Relaxed structures: Zn0.4375Cd0.5625Se/Hg0.5Zn0.125Cd0.25Mg0.125S0.875Se0.125 on InP(001)

Each layer is strained to the substrate's lattice, and an alloy is one quasirandom cell.

Bulk Hg0.5Zn0.125Cd0.25Mg0.125S0.875Se0.125, strained in its (001) plane (4 Cd, 8 Hg, 2 Mg, 14 S, 2 Se and 2 Zn atoms), relaxed in r2SCAN+rVV10:
32
Lattice="8.3226 0 0 0 8.3226 0 0 0 11.4604" pbc="T T T"
Zn 4.144 0.039 0.706
Hg 0.048 0.059 0.748
Cd 0.044 4.108 0.729
Cd 4.135 4.111 0.679
S 6.109 0.009 1.98
S 2.235 0.123 2.112
S 6.236 4.171 2.077
S 2.105 4.03 2.205
Zn 2.177 2.055 3.466
Hg 6.162 2.055 3.503
Hg 2.106 6.266 3.525
Hg 6.235 6.292 3.494
Se 0.125 2.04 4.838
S 4.026 2.088 4.896
S 8.316 6.244 4.977
S 4.183 6.263 5.02
Cd 4.207 4.143 6.386
Hg 4.146 0.053 6.454
Hg 8.301 4.148 6.46
Hg 8.316 8.297 6.501
S 2.083 0.057 7.969
S 6.221 0.065 7.952
Se 2.135 4.109 8
S 6.206 4.096 7.957
Mg 2.085 1.995 9.432
Mg 6.202 2.074 9.364
Hg 6.186 6.247 9.385
Cd 2.101 6.317 9.406
S 8.298 2.096 10.645
S 4.16 1.945 10.763
S 0.003 6.235 10.81
S 4.127 6.366 10.926

A superlattice of the two layers (20 Cd, 12 Hg, 2 Mg, 21 S, 27 Se and 14 Zn atoms), relaxed in r2SCAN:
96
Lattice="8.3226 0 0 0 8.3226 0 0 0 35.005" pbc="T T T"
Cd 4.091 0.038 0.637
Cd 4.086 4.118 0.7
Zn 0.038 4.196 0.665
Zn 0.041 8.281 0.673
Se 6.331 0.013 2.019
Se 6.35 4.148 2.059
Se 1.965 0.081 2.187
Se 1.936 4.068 2.23
Zn 2.002 2.053 3.639
Cd 6.291 6.262 3.628
Cd 6.294 2.06 3.67
Cd 2.041 6.256 3.709
Se 4.028 2.076 5.034
Se 0.115 1.962 5.201
Se 4.186 6.236 5.21
Se 8.301 6.357 5.334
Zn 0.032 0.037 6.731
Cd 4.11 0.054 6.745
Cd 0.029 4.119 6.703
Cd 4.099 4.096 6.739
Se 6.359 0.129 8.15
Se 1.944 0.003 8.277
Se 6.247 4.044 8.258
Se 2.041 4.161 8.383
Zn 2.002 2.056 9.668
Zn 6.321 2.057 9.663
Zn 2.003 6.268 9.67
Cd 6.332 6.277 9.656
Se 4.163 2.041 10.863
Se 4.052 6.267 10.982
Se 0 2.08 11.133
Se 0.124 6.242 11.252
Zn 0.033 0.037 12.548
Cd 4.128 4.112 12.471
Cd 4.122 0.037 12.55
Zn 0.038 4.125 12.569
Se 6.323 4.181 13.937
Se 6.348 8.307 13.936
Se 1.969 0.121 14.053
Se 2.009 4.027 14.053
Zn 2.055 2.062 15.544
Cd 6.234 2.077 15.521
Cd 2.059 6.239 15.494
Cd 6.26 6.252 15.582
Se 4.043 1.972 17.005
Se 0.099 2.129 16.982
Se 0.033 6.21 17.15
Se 4.127 6.357 17.132
Cd 4.121 4.129 18.538
Zn 4.126 0.038 18.561
Hg 0.111 0.069 18.631
Cd 0.082 4.104 18.715
S 6.116 0.033 19.816
S 2.27 0.122 20.033
S 6.219 4.165 19.963
S 2.153 4.045 20.151
Hg 6.233 6.32 21.339
Hg 6.171 2.045 21.398
Zn 2.22 2.056 21.386
Hg 2.115 6.284 21.482
Se 0.139 2.042 22.732
S 4.057 2.085 22.819
S 4.218 6.268 22.929
S 8.296 6.251 22.875
Cd 4.217 4.149 24.299
Hg 4.154 0.048 24.373
Hg 8.3 4.148 24.363
Hg 8.318 8.307 24.406
S 2.089 0.059 25.878
S 6.227 0.055 25.867
Se 2.139 4.107 25.908
S 6.211 4.073 25.873
Mg 2.12 1.992 27.344
Mg 6.205 2.05 27.28
Hg 6.163 6.227 27.288
Cd 2.111 6.318 27.319
S 8.31 2.087 28.524
S 4.177 1.945 28.698
S 8.316 6.243 28.693
S 4.127 6.365 28.858
Cd 0.011 4.109 30.045
Zn 4.152 0.038 30.112
Hg 8.317 0.062 30.095
Cd 4.138 4.112 30.091
S 6.112 0.002 31.408
S 2.19 0.136 31.461
S 2.054 4.024 31.544
S 6.254 4.176 31.468
Zn 2.118 2.063 32.828
Hg 2.064 6.268 32.819
Hg 6.25 2.073 32.924
Hg 6.297 6.271 32.936
S 4.013 2.095 34.179
Se 0.152 2.065 34.338
S 4.139 6.224 34.31
S 0.051 6.247 34.457
